Relaxed crystal structures

CaMg3GeN4 (Cm), relaxed in HSE06:
{"group": "Cm", "cell": {"a": 11.364, "b": 3.289, "c": 8.238, "beta": 131.89}, "sites": [["Ca", "2a", 0, 0, 0], ["Mg", "2a", 0.1411, 0, 0.7882], ["Mg", "2a", 0.338, 0, 0.5363], ["Mg", "2a", 0.7887, 0, 0.1511], ["Ge", "2a", 0.5852, 0, 0.3783], ["N", "2a", 0.1382, 0, 0.5361], ["N", "2a", 0.3817, 0, 0.1129], ["N", "2a", 0.556, 0, 0.8372], ["N", "2a", 0.7253, 0, 0.3329]]}

CaGeN2 (I-42d), relaxed in HSE06:
{"group": "I-42d", "cell": {"a": 5.395, "c": 7.227}, "sites": [["Ge", "4a", 0, 0, 0], ["Ca", "4b", 0, 0, 0.5], ["N", "8d", 0.1697, 0.25, 0.125]]}

LiGe2N3 (Cmc21), relaxed in HSE06:
{"group": "Cmc2_1", "cell": {"a": 9.54, "b": 5.507, "c": 5.036}, "sites": [["Li", "4a", 0, 0.3428, 0], ["Ge", "8b", 0.1635, 0.8333, 0.0036], ["N", "8b", 0.1878, 0.8522, 0.3718], ["N", "4a", 0, 0.2976, 0.4029]]}

ZnGeN2 (I-42d), relaxed in HSE06:
{"group": "I-42d", "cell": {"a": 4.558, "c": 8.736}, "sites": [["Ge", "4a", 0, 0, 0], ["Zn", "4b", 0, 0, 0.5], ["N", "8d", 0.2158, 0.25, 0.125]]}

CdGeN2 (I-42d), relaxed in HSE06:
{"group": "I-42d", "cell": {"a": 4.901, "c": 8.654}, "sites": [["Ge", "4a", 0, 0, 0], ["Cd", "4b", 0, 0, 0.5], ["N", "8d", 0.1818, 0.25, 0.125]]}

NaGeN (P63mc), relaxed in HSE06:
{"group": "P6_3mc", "cell": {"a": 3.056, "c": 10.576}, "sites": [["Na", "2a", 0, 0, 0], ["N", "2b", "1/3", "2/3", 0.1627], ["Ge", "2b", "1/3", "2/3", 0.7491]]}

CaCdGe2N4 (I-4), relaxed in HSE06:
{"group": "I-4", "cell": {"a": 5.123, "c": 8.054}, "sites": [["Ge", "2a", 0, 0, 0], ["Ge", "2c", 0, 0.5, 0.25], ["Ca", "2b", 0, 0, 0.5], ["Cd", "2d", 0, 0.5, 0.75], ["N", "8g", 0.1754, 0.2449, 0.1279]]}

ZnGa2GeN4 (P-42m), relaxed in HSE06:
{"group": "P-42m", "cell": {"a": 4.516, "c": 4.442}, "sites": [["Ge", "1a", 0, 0, 0], ["Zn", "1d", 0.5, 0.5, 0], ["Ga", "2f", 0.5, 0, 0.5], ["N", "4n", 0.2372, 0.2372, 0.2491]]}

NaGe2N3 (Cmc21), relaxed in HSE06:
{"group": "Cmc2_1", "cell": {"a": 9.87, "b": 5.77, "c": 5.12}, "sites": [["Na", "4a", 0, 0.3385, 0.99], ["Ge", "8b", 0.1682, 0.8436, 0.0206], ["N", "8b", 0.2093, 0.8679, 0.3755], ["N", "4a", 0, 0.2559, 0.4524]]}
